Relaxed point defects in Zn3Sb2O8 (C2/c)

Each is one defect in a periodic cell, named by the atoms that it adds and removes. Nearby atoms may have rearranged, and its site needn't be the most stable one. Unless it was free, the lattice is the bulk crystal's, which may come from another functional.

Sb in place of one O atom (O63Sb17Zn24, charge -1), loosely relaxed in r2SCAN:
104
Lattice="-4.6176 0 -8.5286 8.8168 -8.3967 -0.0431 -8.8168 -8.3967 0.0431" pbc="T T T"
Zn -3.222 -12.741 -8.526
Zn -6.03 -4.095 -8.495
Zn -6.067 -12.467 -8.423
Zn -10.446 -8.251 -8.429
Zn -1.614 -8.29 -8.342
O -4.477 -3.114 -7.863
O -0.083 -7.272 -7.766
O -8.935 -7.283 -7.672
O -4.697 -15.972 -7.609
O -0.253 -11.786 -7.614
O -4.552 -11.534 -7.604
O -4.657 -7.61 -7.59
O -9.025 -11.708 -7.548
Sb -0.065 -5.365 -7.485
Sb -4.507 -1.224 -7.518
Sb -4.526 -9.62 -7.425
O 2.273 -9.635 -7.427
Sb -8.918 -5.393 -7.425
O -2.119 -5.34 -7.382
O -2.131 -13.779 -7.306
O -6.556 -9.497 -7.299
O -6.994 -5.259 -7.288
O -6.963 -13.654 -7.199
O -2.606 -9.499 -7.221
O -11.422 -9.373 -7.202
Zn -1.274 -10.633 -6.401
Zn -5.649 -6.373 -6.443
Zn 3.156 -6.407 -6.366
Zn -1.294 -2.154 -6.429
O -4.34 -13.591 -5.566
O 4.015 -9.703 -5.578
O 0.05 -9.475 -5.597
O -0.398 -13.773 -5.475
O -8.845 -9.345 -5.496
O -0.421 -5.377 -5.514
O -4.376 -5.222 -5.544
Sb 1.967 -9.68 -5.444
O -4.834 -9.633 -5.424
Sb -6.925 -9.483 -5.353
Sb -2.456 -5.375 -5.392
Sb -2.433 -13.774 -5.313
O -6.889 -11.385 -5.263
O -2.305 -11.747 -5.171
O 1.97 -11.578 -5.18
O 2.183 -7.695 -5.249
O -6.671 -7.496 -5.167
O -2.289 -3.347 -5.218
O -2.445 -7.278 -5.111
O -2.452 -15.666 -5.026
Zn -5.114 -12.022 -4.67
Zn 5.065 -8.622 -4.36
Zn -0.872 -8.214 -4.446
Zn 0.63 -4.216 -4.386
Zn -5.301 -4.045 -4.333
Zn 0.691 -12.79 -4.212
Zn -3.708 -8.594 -4.183
Zn -9.755 -8.223 -4.221
O -2.115 -9.488 -3.541
O -2.248 -1.113 -3.489
O 2.062 -9.43 -3.423
O -6.586 -5.302 -3.421
O -2.386 -5.036 -3.388
O -2.383 -13.414 -3.323
O -6.812 -9.222 -3.349
Sb -2.15 -11.373 -3.172
Sb 2.276 -7.461 -3.181
Sb -6.594 -7.202 -3.156
Sb -2.234 -3.007 -3.217
O -0.313 -3.048 -3.103
O -0.235 -11.58 -3.041
O -4.148 -11.193 -3.025
O 0.158 -7.455 -3.028
O -4.668 -7.367 -3.028
O -8.642 -7.182 -3.008
O -4.273 -3.03 -3.033
O 4.234 -7.675 -2.932
Sb 2.404 -4.904 -2.795
Zn 5.37 -6.253 -2.236
Zn -7.786 -10.412 -2.103
Zn 1.022 -10.435 -2.092
Zn -3.355 -6.207 -2.147
O -2.063 -7.343 -1.259
O 6.762 -7.321 -1.296
O 2.342 -11.563 -1.199
O -2.41 -11.359 -1.177
O 1.856 -7.596 -1.163
O -6.899 -7.232 -1.175
O -2.504 -3.074 -1.225
Sb -0.135 -15.584 -1.059
Sb 4.275 -11.44 -1.079
Sb -0.134 -7.323 -1.08
Sb -4.447 -11.305 -1.01
O 0.015 -0.821 -0.961
O -6.393 -11.177 -0.947
O -0.09 -9.374 -0.874
O -4.384 -5.069 -0.903
O 4.652 -4.961 -0.898
O -0.109 -13.689 -0.769
O 4.293 -9.564 -0.714
O -4.44 -9.414 -0.746
O -0.144 -5.434 -0.705
Zn 1.462 -4.39 -0.251
Zn 5.831 -8.546 -0.143
Zn -2.962 -8.462 -0.023

Sb in place of one O atom (O63Sb17Zn24, charge +2, atomic moments summing to 0.6 μB), loosely relaxed in r2SCAN:
104
Lattice="-4.6176 0 -8.5286 8.8168 -8.3967 -0.0431 -8.8168 -8.3967 0.0431" pbc="T T T"
Zn -6.032 -12.5 -8.489
Zn -3.224 -4.406 -8.534
Zn -1.62 -8.257 -8.435
Zn -6.053 -4.058 -8.437
Zn -10.514 -8.164 -8.329
O -0.065 -7.312 -7.78
O -4.485 -3.109 -7.784
O -4.65 -15.974 -7.588
O -0.328 -11.77 -7.604
O -4.547 -11.477 -7.592
O -4.694 -7.507 -7.63
O -8.965 -7.269 -7.615
O -9.082 -11.767 -7.535
Sb -4.529 -9.493 -7.528
Sb -0.07 -5.428 -7.483
O 2.28 -9.641 -7.37
Sb -8.95 -5.367 -7.387
Sb -4.511 -1.217 -7.445
O -2.212 -13.8 -7.256
O -6.556 -9.473 -7.316
O -2.618 -9.456 -7.296
O -2.102 -5.393 -7.319
O -7.022 -5.228 -7.251
O -6.966 -13.627 -7.225
O -11.409 -9.467 -7.248
Zn -1.336 -10.604 -6.391
Zn 3.099 -6.468 -6.433
Zn -5.673 -6.323 -6.392
Zn -1.304 -2.168 -6.39
Zn -4.697 -11.713 -5.611
O 4.003 -9.655 -5.515
O -4.78 -9.598 -5.493
O 0.02 -9.508 -5.544
O -8.803 -9.441 -5.452
O -0.356 -5.39 -5.494
O -4.343 -5.226 -5.511
O -0.461 -13.723 -5.444
Sb 1.946 -9.647 -5.385
Sb -2.48 -13.841 -5.267
O -4.486 -13.663 -5.332
O -6.72 -11.404 -5.289
Sb -6.882 -9.48 -5.35
Sb -2.425 -5.406 -5.327
O -2.516 -11.76 -5.199
O 2.131 -7.644 -5.23
O -6.658 -7.511 -5.156
O -2.232 -3.386 -5.167
O 1.976 -11.541 -5.097
O -2.413 -7.304 -5.094
O -2.475 -15.725 -4.989
Zn 0.608 -4.043 -4.552
Zn -0.871 -8.257 -4.377
Zn -5.289 -4.041 -4.314
Zn 0.692 -12.777 -4.188
Zn 5.059 -8.707 -4.19
Zn -3.715 -8.537 -4.192
Zn -9.732 -8.26 -4.228
O -2.188 -9.52 -3.527
O 2.034 -9.337 -3.371
O -6.591 -5.315 -3.425
O -2.175 -1.168 -3.446
O -2.389 -13.431 -3.302
O -6.783 -9.256 -3.34
O -2.359 -5.074 -3.333
Sb 2.892 -4.626 -3.274
Sb -2.207 -11.399 -3.166
Sb -2.188 -3.062 -3.164
Sb 2.246 -7.373 -3.149
Sb -6.594 -7.21 -3.145
O -0.233 -3.164 -3.07
O -0.295 -11.583 -3.044
O -4.676 -7.386 -2.994
O 0.137 -7.296 -3.048
O -8.635 -7.225 -2.996
O -4.236 -3.043 -3.023
O -4.218 -11.305 -2.945
O 4.214 -7.587 -2.907
Zn 5.482 -6.326 -2.164
Zn -7.784 -10.419 -2.088
Zn 1.001 -10.444 -2.139
Zn -3.407 -6.204 -2.11
O 2.43 -3.387 -1.424
O 2.32 -11.559 -1.238
O -2.422 -11.364 -1.153
O 6.798 -7.389 -1.24
O -2.102 -7.326 -1.218
O -6.896 -7.209 -1.158
O -2.503 -3.069 -1.189
Sb -0.107 -15.627 -1.05
Sb 4.256 -11.437 -1.083
O 1.849 -7.335 -1.148
Sb -0.177 -7.203 -1.106
Sb -4.424 -11.353 -0.945
O -0.053 -9.276 -0.947
O -4.428 -5.065 -0.867
O 4.55 -5.018 -0.935
O 0.077 -0.863 -0.911
O -0.109 -13.718 -0.766
O 4.277 -9.553 -0.766
O -0.113 -5.3 -0.829
O -4.595 -9.485 -0.662
Zn 1.453 -12.818 -0.109
Zn 5.837 -8.631 -0.122
Zn -3.053 -8.463 -0.017

Sb in place of one O atom (O63Sb17Zn24, charge +4, atomic moments summing to 0.8 μB), relaxed in r2SCAN:
104
Lattice="-4.6176 0 -8.5286 8.8168 -8.3967 -0.0431 -8.8168 -8.3967 0.0431" pbc="T T T"
Zn -3.2 -12.768 -8.478
Zn -6.035 -12.408 -8.424
Zn -1.568 -8.339 -8.342
O -0.038 -7.323 -7.766
Zn -3.665 -4.503 -7.777
O -4.686 -2.955 -7.804
O -8.876 -7.374 -7.708
Zn -6.608 -3.367 -7.655
O -4.691 -15.858 -7.615
O -9.138 -11.779 -7.632
O -0.132 -11.794 -7.597
O -4.606 -7.556 -7.605
Sb -0.084 -5.435 -7.536
Sb -4.523 -1.055 -7.488
O -4.545 -11.549 -7.419
Sb -4.46 -9.603 -7.412
O 2.235 -9.569 -7.403
O -11.418 -9.408 -7.383
Sb -8.888 -5.471 -7.439
O -2.112 -13.834 -7.299
O -6.997 -13.586 -7.252
O -6.507 -9.535 -7.257
O -2.097 -5.452 -7.258
O -6.952 -5.26 -7.321
O -2.556 -9.514 -7.207
Zn -1.357 -2.105 -6.556
Zn -1.243 -10.693 -6.372
Zn -5.657 -6.368 -6.413
Zn 3.103 -6.35 -6.383
O -4.212 -5.115 -5.705
O 4.024 -9.553 -5.558
O -0.371 -13.802 -5.502
O 0.042 -9.504 -5.52
O -0.271 -5.329 -5.499
O -4.345 -13.729 -5.391
O 2.051 -11.524 -5.378
O -4.738 -9.599 -5.401
Sb 1.96 -9.583 -5.399
Sb -2.403 -13.894 -5.309
O -8.735 -9.679 -5.35
Sb -6.779 -9.485 -5.283
Sb -2.291 -5.437 -5.252
O -2.391 -11.808 -5.203
O 2.141 -7.591 -5.189
O -6.653 -7.5 -5.174
O -2.343 -15.797 -5.078
Zn -4.754 -11.846 -5.139
O -2.016 -3.365 -5.11
O -6.677 -11.404 -4.95
O -2.376 -7.308 -4.97
Zn 0.301 -3.518 -5.037
Zn -5.231 -3.998 -4.427
Zn 0.717 -12.736 -4.315
Zn 5.18 -8.662 -4.265
Zn -0.867 -8.342 -4.291
Zn -9.637 -8.289 -4.235
Zn -3.697 -8.559 -4.07
O -6.536 -5.221 -3.556
O -2.19 -9.562 -3.425
O 2.091 -9.41 -3.39
O -2.104 -1.167 -3.392
O -2.256 -13.498 -3.34
O -6.697 -9.138 -3.302
O -2.263 -5.051 -3.273
Sb -2.173 -11.47 -3.191
Sb -6.56 -7.094 -3.164
O -0.239 -11.554 -3.145
O -4.22 -11.505 -3.09
Sb 2.351 -7.449 -3.146
O -4.211 -3.077 -3.05
Sb -2.183 -3.043 -3.072
O 4.285 -7.531 -2.994
O -4.638 -7.267 -3.011
O 0.194 -7.31 -3.019
O -8.6 -7.159 -3.039
O -0.117 -3.201 -2.945
Sb 1.274 -4.666 -2.475
Zn -3.353 -14.6 -2.171
Zn 1.034 -10.526 -2.125
Zn -7.709 -10.136 -2.032
Zn -3.307 -6.201 -2.044
O 2.235 -3.275 -1.378
O 6.783 -7.279 -1.294
O -2.494 -11.468 -1.201
O 1.935 -7.504 -1.156
O -2.005 -7.365 -1.173
O -6.896 -7.12 -1.19
Sb -0.129 -15.481 -1.092
O 2.33 -11.573 -1.148
Sb -4.529 -11.467 -1.122
Sb 4.256 -11.461 -1.089
Sb -0.086 -7.387 -1.065
O -2.516 -3.074 -1.129
O 4.359 -5.085 -1.006
O -0.008 -9.403 -0.864
O 0.24 -5.374 -0.936
O -4.426 -5.092 -0.887
O -0.001 -0.727 -0.94
O -0.104 -13.59 -0.806
O -4.591 -9.576 -0.809
O 4.287 -9.568 -0.808
Zn 5.834 -8.565 -0.254
Zn -2.997 -8.656 -0.103
Zn -5.822 -8.167 0.024

Sb in place of one O atom (O63Sb17Zn24, charge +6, atomic moments summing to 0.8 μB), loosely relaxed in r2SCAN:
104
Lattice="-4.6176 0 -8.5286 8.8168 -8.3967 -0.0431 -8.8168 -8.3967 0.0431" pbc="T T T"
Zn -5.983 -12.369 -8.462
Zn -7.702 -8.607 -8.448
Zn -10.531 -8.156 -8.435
O -4.642 -2.932 -7.961
O -0.01 -7.141 -7.95
Zn -6.504 -3.493 -7.882
Zn -1.288 -8.441 -7.801
O -4.661 -15.836 -7.697
O -9.029 -11.705 -7.672
O -8.964 -7.332 -7.665
O -0.122 -11.779 -7.609
O -4.64 -7.576 -7.588
Sb -4.516 -1.015 -7.582
O -4.486 -11.532 -7.546
O 2.239 -9.58 -7.504
Sb -0.001 -5.296 -7.466
Sb -4.458 -9.616 -7.394
Sb -8.911 -5.436 -7.44
O -6.956 -5.297 -7.366
O -2.108 -5.256 -7.437
O -2.137 -13.784 -7.312
O -6.933 -13.542 -7.273
O -6.5 -9.575 -7.284
O -11.411 -9.499 -7.328
O -2.564 -9.544 -7.11
Zn -3.541 -3.795 -6.805
Zn -5.622 -14.705 -6.449
Zn -10.016 -10.523 -6.406
Zn -5.691 -6.381 -6.375
Zn -1.254 -10.817 -6.35
O 0.028 -9.45 -5.689
O 3.984 -9.536 -5.638
O -4.223 -5.221 -5.58
O -0.408 -13.781 -5.506
Sb 1.95 -9.666 -5.534
O -8.759 -9.471 -5.45
O -0.307 -5.4 -5.489
O -4.377 -13.701 -5.382
O 2.058 -11.583 -5.361
O -4.774 -9.681 -5.401
O 2.076 -7.548 -5.364
Sb -2.439 -13.875 -5.329
Sb -6.851 -9.583 -5.287
O -2.239 -3.465 -5.254
O -2.423 -11.805 -5.185
O -6.634 -7.588 -5.183
Sb -2.288 -5.549 -5.165
O -2.455 -15.765 -5.053
O -6.728 -11.501 -5.066
O -2.305 -7.427 -5.062
Zn -4.809 -11.85 -5.033
Zn 0.702 -12.817 -4.264
Zn 5.089 -8.661 -4.27
Zn -0.829 -8.469 -4.265
Zn -9.703 -8.247 -4.286
Zn 0.824 -4.272 -4.28
Zn -5.305 -4.076 -4.273
Zn -3.713 -8.668 -4.078
O 2.059 -9.367 -3.528
Sb 2.239 -7.385 -3.464
O -6.573 -5.321 -3.529
O -2.187 -1.177 -3.507
O -2.161 -9.565 -3.39
O -2.286 -13.489 -3.34
O -6.769 -9.262 -3.295
O -2.301 -5.102 -3.255
Sb -2.154 -11.482 -3.195
O -0.22 -11.514 -3.189
Sb -6.58 -7.218 -3.197
O -4.201 -11.416 -3.084
O -4.65 -7.324 -3.106
O -8.615 -7.165 -3.103
O 2.082 -5.435 -3.14
O -4.215 -3.064 -3.056
Sb -2.165 -3.048 -3.136
O 4.089 -7.469 -3.023
O -0.239 -3.236 -3.043
O 0.295 -7.453 -2.909
Zn -3.401 -14.61 -2.224
Zn 1.082 -10.494 -2.191
Zn -7.866 -10.39 -2.103
Zn -3.479 -6.207 -2.073
O 6.766 -7.28 -1.394
O 2.317 -3.282 -1.274
Sb -0.134 -15.483 -1.186
O 2.342 -11.56 -1.226
O -2.484 -11.461 -1.213
O -2.191 -7.429 -1.227
O -6.903 -7.142 -1.224
O -2.534 -2.992 -1.179
Sb 4.255 -11.42 -1.096
Sb -4.487 -11.297 -1.136
Sb 2.143 -5.2 -1.082
O 4.279 -5.02 -1.053
Sb -0.342 -7.366 -1.013
O 0.013 -0.729 -1.016
O -0.119 -13.596 -0.883
O 0.214 -9.268 -0.881
O -4.445 -5.051 -0.887
O -4.603 -9.443 -0.826
O 0.201 -5.494 -0.845
O 4.218 -9.519 -0.738
Zn 5.875 -8.62 -0.421
Zn 1.434 -12.794 -0.064

Sb in place of one Zn atom (O64Sb17Zn23, charge +3), loosely relaxed in r2SCAN:
104
Lattice="-4.6176 0 -8.5286 8.8168 -8.3967 -0.0431 -8.8168 -8.3967 0.0431" pbc="T T T"
Zn -5.985 -12.409 -8.46
Zn -1.639 -8.273 -8.504
Zn -10.445 -8.238 -8.472
O -0.123 -7.266 -7.793
O -4.465 -11.517 -7.685
O -8.901 -7.342 -7.732
Zn -6.646 -3.374 -7.653
O -4.564 -3.094 -7.744
O -4.649 -15.896 -7.615
O -9.111 -11.775 -7.6
O -0.122 -11.759 -7.603
O -4.647 -7.574 -7.642
Sb -0.021 -5.388 -7.518
O 2.319 -9.659 -7.394
Sb -4.461 -9.625 -7.428
Sb -8.91 -5.45 -7.441
O -2.236 -5.281 -7.403
Sb -4.44 -1.067 -7.449
O -2.116 -13.781 -7.324
O -6.946 -13.61 -7.279
O -6.513 -9.604 -7.302
O -11.349 -9.526 -7.314
O -2.545 -9.441 -7.277
O -6.983 -5.242 -7.281
Zn -1.241 -10.606 -6.422
Zn -5.683 -6.406 -6.429
Zn 3.172 -6.342 -6.414
Zn -1.219 -2.193 -6.341
O 0.083 -9.433 -5.572
O -0.445 -5.365 -5.569
O -4.349 -5.183 -5.612
O -0.381 -13.822 -5.498
O -4.346 -13.646 -5.466
O -4.778 -9.585 -5.452
O 4.046 -9.542 -5.537
O -8.739 -9.445 -5.462
Sb -2.423 -13.8 -5.336
O 2.048 -11.502 -5.298
Sb -6.812 -9.586 -5.314
Sb 1.992 -9.561 -5.345
O -2.254 -11.769 -5.211
O -6.649 -7.561 -5.176
O 2.153 -7.547 -5.228
Sb -2.457 -5.379 -5.249
O -2.437 -15.705 -5.063
O -2.43 -7.276 -5.094
O -2.243 -3.369 -5.14
O -6.84 -11.485 -5.01
Zn -0.898 -8.261 -4.393
Zn 0.697 -12.76 -4.287
Zn -5.301 -12.44 -4.322
Zn -9.695 -8.215 -4.33
Zn 0.66 -4.356 -4.267
Zn -5.285 -4.05 -4.321
Zn -3.733 -8.557 -4.169
Zn 5.116 -8.579 -4.178
O -2.19 -9.512 -3.492
O -6.596 -5.288 -3.495
O 2.173 -5.308 -3.477
O -2.149 -1.134 -3.455
O 2.082 -9.269 -3.37
O -2.333 -13.438 -3.344
O -6.713 -9.235 -3.314
O -2.346 -5.059 -3.286
Sb -2.158 -11.413 -3.232
Sb -6.573 -7.187 -3.19
Sb 2.231 -7.212 -3.227
O -0.227 -11.535 -3.127
O 0.18 -7.278 -3.076
Sb -2.171 -3.024 -3.112
O -4.242 -11.437 -3.023
O 4.144 -7.371 -3.029
O -4.651 -7.315 -3.022
O -8.619 -7.233 -3.036
O -0.241 -3.232 -2.955
O -4.22 -3.041 -3.041
Zn -3.345 -14.61 -2.153
Zn 1.066 -10.47 -2.158
Zn -7.863 -10.296 -2.222
Zn -3.358 -6.22 -2.052
O 6.776 -7.337 -1.27
O 2.366 -11.56 -1.234
O -2.447 -11.43 -1.225
O -2.039 -7.395 -1.228
O -6.893 -7.212 -1.199
O 1.904 -7.196 -1.221
O 2.261 -3.2 -1.2
Sb -0.118 -15.562 -1.107
Sb -4.452 -11.421 -1.057
Sb 4.278 -11.43 -1.099
Sb -0.129 -7.359 -1.107
O -2.512 -3.03 -1.133
O 4.413 -5.041 -0.976
O 0.067 -9.329 -0.917
O -4.419 -5.065 -0.887
O 0.058 -0.827 -0.903
O -0.099 -13.674 -0.83
O -4.544 -9.543 -0.793
O 4.288 -9.527 -0.796
O -0.138 -5.363 -0.832
Zn 5.824 -8.567 -0.151
Zn 1.439 -12.774 -0.064
Sb 1.219 -4.339 -0.077
Zn -2.981 -8.609 -0.04

Sb in place of one Zn atom (O64Sb17Zn23, charge +1), loosely relaxed in r2SCAN:
104
Lattice="-4.6176 0 -8.5286 8.8168 -8.3967 -0.0431 -8.8168 -8.3967 0.0431" pbc="T T T"
Zn -7.596 -8.518 -8.455
Zn -10.447 -8.227 -8.455
Zn -1.633 -8.232 -8.482
Zn -6.008 -12.413 -8.432
Zn -6.143 -3.987 -8.358
O -4.398 -3.157 -7.975
O -0.096 -7.248 -7.809
O -4.472 -11.502 -7.686
O -8.936 -7.282 -7.67
O -4.659 -15.966 -7.612
O -0.255 -11.757 -7.612
O -9.059 -11.728 -7.579
O -4.71 -7.583 -7.646
Sb -0.061 -5.362 -7.466
Sb -4.463 -1.204 -7.505
O 2.32 -9.653 -7.384
Sb -4.476 -9.605 -7.434
Sb -8.926 -5.386 -7.411
O -2.149 -13.781 -7.308
O -6.963 -13.614 -7.259
O -6.527 -9.62 -7.282
O -11.37 -9.46 -7.274
O -2.561 -9.416 -7.275
O -2.122 -5.344 -7.27
O -7.002 -5.237 -7.212
Zn -1.267 -10.59 -6.405
Zn -5.647 -6.384 -6.384
Zn 3.17 -6.383 -6.446
Zn -1.249 -2.177 -6.384
O 4.05 -9.61 -5.553
O 0.085 -9.435 -5.589
O -0.409 -13.792 -5.473
O -4.782 -9.555 -5.453
O -0.368 -5.377 -5.478
O -4.347 -5.211 -5.52
O -4.381 -13.658 -5.447
Sb 2.002 -9.604 -5.38
O -8.748 -9.456 -5.445
Sb -2.451 -13.797 -5.32
Sb -6.817 -9.578 -5.302
Sb -2.428 -5.382 -5.284
O -2.27 -11.77 -5.197
O 2.165 -7.561 -5.22
O -6.678 -7.541 -5.183
O -2.232 -3.356 -5.154
O -2.44 -15.696 -5.053
O 2.01 -11.497 -5.097
O -6.809 -11.475 -4.97
O -2.431 -7.28 -5.04
Zn -0.887 -8.262 -4.417
Zn 0.684 -12.76 -4.252
Zn -5.293 -12.453 -4.256
Zn -9.706 -8.221 -4.31
Zn -5.283 -4.044 -4.293
Zn 5.08 -8.567 -4.232
Zn 0.68 -4.331 -4.234
Zn -3.721 -8.564 -4.143
O -2.164 -9.529 -3.517
O -2.185 -1.112 -3.467
O 2.066 -9.259 -3.38
O -6.607 -5.287 -3.448
O 2.166 -5.305 -3.375
O -2.366 -13.446 -3.328
O -6.728 -9.201 -3.332
O -2.359 -5.038 -3.303
Sb -2.162 -11.42 -3.212
Sb -6.598 -7.182 -3.185
Sb 2.203 -7.234 -3.222
Sb -2.182 -3.005 -3.162
O -0.244 -11.567 -3.06
O 0.156 -7.28 -3.086
O -4.201 -11.399 -3.028
O 4.127 -7.366 -3.037
O -4.679 -7.327 -3.023
O -8.643 -7.217 -3.02
O -0.251 -3.198 -2.954
O -4.225 -3.016 -3.021
Zn 1.066 -10.447 -2.17
Zn -7.833 -10.284 -2.197
Zn -3.39 -14.6 -2.102
Zn -3.379 -6.219 -2.098
O -2.126 -7.475 -1.295
O 6.756 -7.327 -1.261
O 2.363 -11.558 -1.247
O -2.44 -11.419 -1.209
O -6.397 -11.256 -1.25
O -6.906 -7.22 -1.192
O 1.847 -7.234 -1.219
O -2.499 -2.996 -1.178
Sb -0.134 -15.582 -1.076
Sb 4.279 -11.404 -1.076
Sb -0.223 -7.339 -1.122
Sb -4.45 -11.321 -1.042
O 4.393 -4.984 -0.95
O 0.035 -9.321 -0.923
O -4.359 -5.041 -0.879
O 0.006 -0.823 -0.945
O -0.11 -13.692 -0.777
O 4.292 -9.506 -0.785
O -0.382 -5.413 -0.816
O -4.455 -9.444 -0.743
Sb 1.481 -4.549 -0.495
Zn 1.434 -12.761 -0.067
Zn 5.847 -8.57 -0.097

Sb in place of one Zn atom (O64Sb17Zn23, charge +2, atomic moments summing to 0.8 μB), loosely relaxed in r2SCAN:
104
Lattice="-4.6176 0 -8.5286 8.8168 -8.3967 -0.0431 -8.8168 -8.3967 0.0431" pbc="T T T"
Zn -10.439 -8.25 -8.496
Zn -1.637 -8.245 -8.482
Zn -6.007 -12.41 -8.446
O -0.095 -7.275 -7.784
O -4.558 -3.088 -7.798
O -4.476 -11.511 -7.687
O -8.912 -7.333 -7.732
Zn -6.587 -3.396 -7.696
O -4.66 -15.913 -7.616
O -9.105 -11.765 -7.596
O -0.127 -11.757 -7.606
O -4.663 -7.579 -7.644
Sb -0.052 -5.388 -7.482
Sb -4.437 -1.1 -7.469
O 2.309 -9.658 -7.397
Sb -4.466 -9.615 -7.43
Sb -8.912 -5.443 -7.445
O -2.121 -13.773 -7.322
O -6.961 -13.615 -7.274
O -6.517 -9.608 -7.296
O -11.345 -9.499 -7.303
O -2.548 -9.44 -7.277
O -2.16 -5.368 -7.307
O -6.988 -5.241 -7.277
Zn -1.245 -10.608 -6.424
Zn -5.663 -6.385 -6.427
Zn 3.163 -6.351 -6.422
Zn -1.224 -2.194 -6.351
O 0.086 -9.45 -5.567
O -4.336 -5.194 -5.583
O -0.384 -13.816 -5.499
O -4.351 -13.651 -5.471
O -4.777 -9.57 -5.452
O 4.047 -9.544 -5.545
O -8.74 -9.444 -5.46
O -0.393 -5.377 -5.507
Sb 1.998 -9.566 -5.355
Sb -2.427 -13.803 -5.332
O 2.053 -11.506 -5.302
Sb -6.812 -9.578 -5.313
Sb -2.428 -5.388 -5.26
O -2.25 -11.775 -5.207
O 2.156 -7.552 -5.221
O -6.653 -7.544 -5.186
O -2.432 -15.705 -5.06
O -2.425 -7.286 -5.051
O -2.233 -3.368 -5.138
O -6.831 -11.475 -4.995
Zn -0.891 -8.273 -4.393
Zn 0.697 -12.748 -4.297
Zn -5.298 -12.443 -4.315
Zn -9.698 -8.225 -4.315
Zn -5.275 -4.049 -4.327
Zn -3.729 -8.557 -4.151
Zn 5.11 -8.577 -4.187
Zn 0.676 -4.352 -4.231
O -2.183 -9.525 -3.497
O -6.601 -5.273 -3.493
O 2.189 -5.314 -3.454
O -2.162 -1.13 -3.451
O 2.089 -9.28 -3.375
O -2.336 -13.446 -3.34
O -6.717 -9.208 -3.327
O -2.349 -5.054 -3.287
Sb -2.16 -11.421 -3.222
Sb -6.58 -7.172 -3.196
Sb 2.228 -7.221 -3.217
O -0.226 -11.543 -3.117
O 0.185 -7.299 -3.082
Sb -2.17 -3.023 -3.12
O -4.223 -11.44 -3.034
O 4.145 -7.371 -3.027
O -4.66 -7.309 -3.02
O -8.625 -7.215 -3.038
O -0.242 -3.208 -2.957
O -4.225 -3.033 -3.042
Zn 1.064 -10.461 -2.155
Zn -7.836 -10.294 -2.215
Zn -3.36 -14.599 -2.129
Zn -3.353 -6.217 -2.056
O -2.072 -7.45 -1.268
O 6.773 -7.339 -1.279
O 2.319 -3.077 -1.28
O 2.361 -11.559 -1.23
O -2.455 -11.436 -1.221
O -6.894 -7.202 -1.202
O 1.889 -7.212 -1.22
Sb -0.121 -15.565 -1.103
Sb -4.476 -11.411 -1.06
Sb 4.277 -11.421 -1.1
Sb -0.163 -7.345 -1.115
O -2.518 -3.017 -1.143
O 4.405 -5.038 -0.956
O 0.057 -9.326 -0.918
O -0.273 -5.395 -0.867
O -4.418 -5.059 -0.891
O 0.056 -0.816 -0.921
O -0.11 -13.677 -0.815
O -4.518 -9.529 -0.796
O 4.276 -9.521 -0.792
Sb 1.253 -4.406 -0.182
Zn 1.428 -12.77 -0.062
Zn 5.823 -8.565 -0.147
Zn -2.984 -8.61 -0.027
